Relaxed structures from a DFT study of COOH adsorbed on Pt(111)

They can include metastable forms and reference structures, such as a clean host or a free molecule. Learned potentials proposed many of the starting structures, and made any amorphous part.

A slab (CHO2Pt76), relaxed in rev-vdW-DF2 with the first 38 atoms held:
80
Lattice="12.1874 0 0 -6.0937 10.5546 0 0 0 22.5" pbc="T T F"
Pt 0 0 6
Pt 4.811 0.555 6
Pt 9.622 1.111 6
Pt 2.245 1.667 6
Pt 7.056 2.222 6
Pt -0.321 2.777 6
Pt 4.49 3.333 6
Pt 9.301 3.889 6
Pt 1.924 4.444 6
Pt 6.735 5 6
Pt -0.641 5.555 6
Pt 4.169 6.111 6
Pt -3.207 6.666 6
Pt 1.604 7.222 6
Pt 6.414 7.777 6
Pt -0.962 8.333 6
Pt 3.849 8.888 6
Pt -3.528 9.444 6
Pt 1.283 9.999 6
Pt 3.207 0.37 8.283
Pt 8.018 0.926 8.283
Pt 0.641 1.481 8.283
Pt 5.452 2.037 8.283
Pt 10.263 2.592 8.283
Pt 2.886 3.148 8.283
Pt 7.697 3.703 8.283
Pt 0.321 4.259 8.283
Pt 5.132 4.814 8.283
Pt -2.245 5.37 8.283
Pt 2.566 5.925 8.283
Pt 7.377 6.481 8.283
Pt 0 7.036 8.283
Pt 4.811 7.592 8.283
Pt -2.566 8.147 8.283
Pt 2.245 8.703 8.283
Pt -5.132 9.258 8.283
Pt -0.321 9.814 8.283
Pt 4.49 10.369 8.283
Pt 1.618 0.191 10.543
Pt 6.425 0.737 10.538
Pt 11.239 1.301 10.536
Pt 3.86 1.857 10.538
Pt 8.671 2.408 10.539
Pt 1.307 2.974 10.543
Pt 6.102 3.511 10.533
Pt -1.267 4.077 10.54
Pt 8.355 5.188 10.532
Pt 0.981 5.739 10.546
Pt -1.592 6.854 10.535
Pt 0.657 8.513 10.539
Pt -1.918 9.623 10.535
Pt 2.895 10.184 10.524
Pt 3.555 4.657 10.592
Pt 5.778 6.292 10.55
Pt 3.228 7.394 10.567
Pt -4.19 7.961 10.594
Pt 5.467 9.071 10.556
Pt 0.031 0.027 12.826
Pt 4.844 0.561 12.833
Pt 9.653 1.13 12.832
Pt 2.276 1.683 12.84
Pt 7.087 2.221 12.833
Pt -0.287 2.795 12.834
Pt 4.522 3.321 12.839
Pt 9.348 3.887 12.834
Pt 6.806 4.965 12.796
Pt -0.601 5.566 12.837
Pt -3.14 6.659 12.841
Pt 1.614 7.241 12.839
Pt -0.936 8.347 12.837
Pt 3.838 8.947 12.8
Pt -3.477 9.473 12.843
Pt 1.301 10.016 12.835
Pt 1.95 4.45 12.858
Pt 6.497 7.784 12.89
Pt 4.205 6.12 12.967
C 4.782 6.6 14.789
O 5.777 7.333 14.963
H 3.388 5.602 15.56
O 4.137 6.158 15.864

A slab (CHO2Pt76), relaxed in rev-vdW-DF2 with the first 38 atoms held:
80
Lattice="12.1874 0 0 -6.0937 10.5546 0 0 0 22.5" pbc="T T F"
Pt 0 0 6
Pt 4.811 0.555 6
Pt 9.622 1.111 6
Pt 2.245 1.667 6
Pt 7.056 2.222 6
Pt -0.321 2.777 6
Pt 4.49 3.333 6
Pt 9.301 3.889 6
Pt 1.924 4.444 6
Pt 6.735 5 6
Pt -0.641 5.555 6
Pt 4.169 6.111 6
Pt -3.207 6.666 6
Pt 1.604 7.222 6
Pt 6.414 7.777 6
Pt -0.962 8.333 6
Pt 3.849 8.888 6
Pt -3.528 9.444 6
Pt 1.283 9.999 6
Pt 3.207 0.37 8.283
Pt 8.018 0.926 8.283
Pt 0.641 1.481 8.283
Pt 5.452 2.037 8.283
Pt 10.263 2.592 8.283
Pt 2.886 3.148 8.283
Pt 7.697 3.703 8.283
Pt 0.321 4.259 8.283
Pt 5.132 4.814 8.283
Pt -2.245 5.37 8.283
Pt 2.566 5.925 8.283
Pt 7.377 6.481 8.283
Pt 0 7.036 8.283
Pt 4.811 7.592 8.283
Pt -2.566 8.147 8.283
Pt 2.245 8.703 8.283
Pt -5.132 9.258 8.283
Pt -0.321 9.814 8.283
Pt 4.49 10.369 8.283
Pt 6.409 0.738 10.539
Pt 11.23 1.291 10.541
Pt 3.851 1.849 10.541
Pt 8.66 2.408 10.539
Pt 1.283 2.957 10.536
Pt 6.096 3.52 10.54
Pt -1.283 4.074 10.541
Pt 3.528 4.628 10.54
Pt 8.341 5.193 10.54
Pt 0.959 5.74 10.541
Pt 5.778 6.299 10.534
Pt -1.604 6.855 10.544
Pt 3.204 7.406 10.54
Pt 0.634 8.52 10.538
Pt 5.454 9.073 10.543
Pt 2.883 10.184 10.541
Pt 1.616 0.171 10.568
Pt -4.158 7.981 10.574
Pt -1.941 9.627 10.578
Pt -0.006 0.019 12.836
Pt 4.822 0.575 12.835
Pt 9.617 1.126 12.833
Pt 2.247 1.703 12.822
Pt 7.06 2.234 12.833
Pt -0.318 2.793 12.832
Pt 4.495 3.347 12.833
Pt 9.303 3.895 12.834
Pt 1.926 4.465 12.832
Pt 6.737 5.009 12.833
Pt -0.641 5.57 12.836
Pt 4.168 6.123 12.83
Pt -3.204 6.663 12.836
Pt 1.605 7.234 12.833
Pt 6.408 7.773 12.824
Pt -0.952 8.341 12.846
Pt 3.848 8.901 12.83
Pt 1.284 10.009 12.835
Pt -3.533 9.457 13.02
C -3.722 9.565 15.024
H -1.983 8.805 15.128
O -4.724 10.011 15.527
O -2.686 9.12 15.747

A slab (CHO2Pt76), relaxed in rev-vdW-DF2 with the first 38 atoms held:
80
Lattice="12.1874 0 0 -6.0937 10.5546 0 0 0 22.5" pbc="T T F"
Pt 0 0 6
Pt 4.811 0.555 6
Pt 9.622 1.111 6
Pt 2.245 1.667 6
Pt 7.056 2.222 6
Pt -0.321 2.777 6
Pt 4.49 3.333 6
Pt 9.301 3.889 6
Pt 1.924 4.444 6
Pt 6.735 5 6
Pt -0.641 5.555 6
Pt 4.169 6.111 6
Pt -3.207 6.666 6
Pt 1.604 7.222 6
Pt 6.414 7.777 6
Pt -0.962 8.333 6
Pt 3.849 8.888 6
Pt -3.528 9.444 6
Pt 1.283 9.999 6
Pt 3.207 0.37 8.283
Pt 8.018 0.926 8.283
Pt 0.641 1.481 8.283
Pt 5.452 2.037 8.283
Pt 10.263 2.592 8.283
Pt 2.886 3.148 8.283
Pt 7.697 3.703 8.283
Pt 0.321 4.259 8.283
Pt 5.132 4.814 8.283
Pt -2.245 5.37 8.283
Pt 2.566 5.925 8.283
Pt 7.377 6.481 8.283
Pt 0 7.036 8.283
Pt 4.811 7.592 8.283
Pt -2.566 8.147 8.283
Pt 2.245 8.703 8.283
Pt -5.132 9.258 8.283
Pt -0.321 9.814 8.283
Pt 4.49 10.369 8.283
Pt 1.601 0.196 10.535
Pt 6.413 0.746 10.531
Pt 11.221 1.303 10.538
Pt 3.845 1.871 10.536
Pt 8.654 2.407 10.533
Pt 1.287 2.981 10.539
Pt 6.09 3.523 10.537
Pt -1.286 4.081 10.538
Pt 8.338 5.191 10.534
Pt 0.959 5.749 10.535
Pt -1.619 6.861 10.538
Pt 0.635 8.526 10.538
Pt -1.94 9.634 10.535
Pt 3.542 4.666 10.571
Pt 5.772 6.303 10.561
Pt 3.215 7.405 10.563
Pt -4.202 7.964 10.568
Pt 5.455 9.068 10.565
Pt 2.906 10.16 10.597
Pt 0.001 0.053 12.813
Pt 4.788 0.579 12.828
Pt 9.61 1.2 12.844
Pt 2.241 1.697 12.828
Pt 7.044 2.243 12.838
Pt -0.315 2.822 12.833
Pt 4.485 3.341 12.842
Pt 9.307 3.922 12.834
Pt 1.931 4.485 12.833
Pt 6.768 4.972 12.828
Pt -0.646 5.585 12.83
Pt -3.202 6.681 12.844
Pt 1.572 7.247 12.813
Pt -0.992 8.364 12.833
Pt -3.555 9.461 12.832
Pt 1.214 10.048 12.842
Pt 4.197 6.107 12.941
Pt 6.424 7.766 12.937
Pt 3.753 9.031 12.874
C 5.015 7.307 14.514
O 4.282 8.315 14.806
H 6.058 5.898 15.225
O 5.516 6.645 15.571

A slab (CHO2Pt76), relaxed in rev-vdW-DF2 with the first 38 atoms held:
80
Lattice="12.1874 0 0 -6.0937 10.5546 0 0 0 22.5" pbc="T T F"
Pt 0 0 6
Pt 4.811 0.555 6
Pt 9.622 1.111 6
Pt 2.245 1.667 6
Pt 7.056 2.222 6
Pt -0.321 2.777 6
Pt 4.49 3.333 6
Pt 9.301 3.889 6
Pt 1.924 4.444 6
Pt 6.735 5 6
Pt -0.641 5.555 6
Pt 4.169 6.111 6
Pt -3.207 6.666 6
Pt 1.604 7.222 6
Pt 6.414 7.777 6
Pt -0.962 8.333 6
Pt 3.849 8.888 6
Pt -3.528 9.444 6
Pt 1.283 9.999 6
Pt 3.207 0.37 8.283
Pt 8.018 0.926 8.283
Pt 0.641 1.481 8.283
Pt 5.452 2.037 8.283
Pt 10.263 2.592 8.283
Pt 2.886 3.148 8.283
Pt 7.697 3.703 8.283
Pt 0.321 4.259 8.283
Pt 5.132 4.814 8.283
Pt -2.245 5.37 8.283
Pt 2.566 5.925 8.283
Pt 7.377 6.481 8.283
Pt 0 7.036 8.283
Pt 4.811 7.592 8.283
Pt -2.566 8.147 8.283
Pt 2.245 8.703 8.283
Pt -5.132 9.258 8.283
Pt -0.321 9.814 8.283
Pt 4.49 10.369 8.283
Pt 1.605 0.182 10.539
Pt 11.223 1.291 10.538
Pt 3.857 1.844 10.536
Pt 8.662 2.403 10.542
Pt 1.286 2.96 10.538
Pt 6.098 3.507 10.537
Pt -1.28 4.071 10.541
Pt 3.532 4.624 10.541
Pt 8.341 5.182 10.54
Pt 0.965 5.743 10.538
Pt 5.775 6.291 10.54
Pt -1.596 6.852 10.539
Pt 3.21 7.405 10.541
Pt -4.168 7.959 10.54
Pt 5.448 9.072 10.538
Pt -1.919 9.624 10.543
Pt 6.431 0.721 10.578
Pt 0.654 8.533 10.572
Pt 2.872 10.179 10.574
Pt 0.011 0.004 12.833
Pt 4.804 0.57 12.829
Pt 9.641 1.122 12.828
Pt 2.249 1.675 12.832
Pt 7.059 2.244 12.833
Pt -0.309 2.784 12.833
Pt 4.497 3.34 12.834
Pt 9.31 3.894 12.834
Pt 1.933 4.443 12.834
Pt 6.742 5.008 12.833
Pt -0.634 5.558 12.834
Pt 4.178 6.114 12.835
Pt -3.204 6.67 12.832
Pt 1.615 7.207 12.826
Pt 6.426 7.78 12.833
Pt -0.961 8.328 12.831
Pt 3.87 8.887 12.832
Pt -3.522 9.45 12.832
Pt 1.29 10.007 13.023
C 1.212 9.932 15.015
O 8.265 0.124 15.617
O 0.39 9.286 15.623
H 8.14 0.019 16.587
